Relaxed structures from a DFT study of these cases:
- rock-salt MgO with 1 Sr for Mg in 16 formula units; stress-free
- rock-salt SrO; stress-free

They can include metastable forms, forms that only their symmetry keeps from distorting, and reference structures, such as a clean host or a free molecule. Many lattices were held, and may come from another functional. Learned potentials proposed many of the starting structures, and made any amorphous part.

A crystal, started in the rock salt structure (Mg15SrO16), relaxed in PBEsol with the lattice free:
{"group": "Im-3m", "cell": {"a": 8.579}, "sites": [["Mg", "6b", 0, 0, 0.5], ["Mg", "24h", 0, 0.2546, 0.2546], ["O", "8c", 0.25, 0.25, 0.25], ["O", "12d", 0, 0.25, 0.5], ["O", "12e", 0, 0, 0.2691], ["Sr", "2a", 0, 0, 0]]}

A crystal, started in the rock salt structure (Mg15SrO16), relaxed in r2SCAN+rVV10 with the lattice free:
{"group": "Im-3m", "cell": {"a": 8.539}, "sites": [["Mg", "6b", 0, 0, 0.5], ["Mg", "24h", 0, 0.2548, 0.2548], ["O", "8c", 0.25, 0.25, 0.25], ["O", "12d", 0, 0.25, 0.5], ["O", "12e", 0, 0, 0.2698], ["Sr", "2a", 0, 0, 0]]}

A crystal, started in the rock salt structure (Mg15SrO16), relaxed in LDA with the lattice free:
{"group": "Im-3m", "cell": {"a": 8.482}, "sites": [["Mg", "6b", 0, 0, 0.5], ["Mg", "24h", 0, 0.2546, 0.2546], ["O", "8c", 0.25, 0.25, 0.25], ["O", "12d", 0, 0.25, 0.5], ["O", "12e", 0, 0, 0.2694], ["Sr", "2a", 0, 0, 0]]}
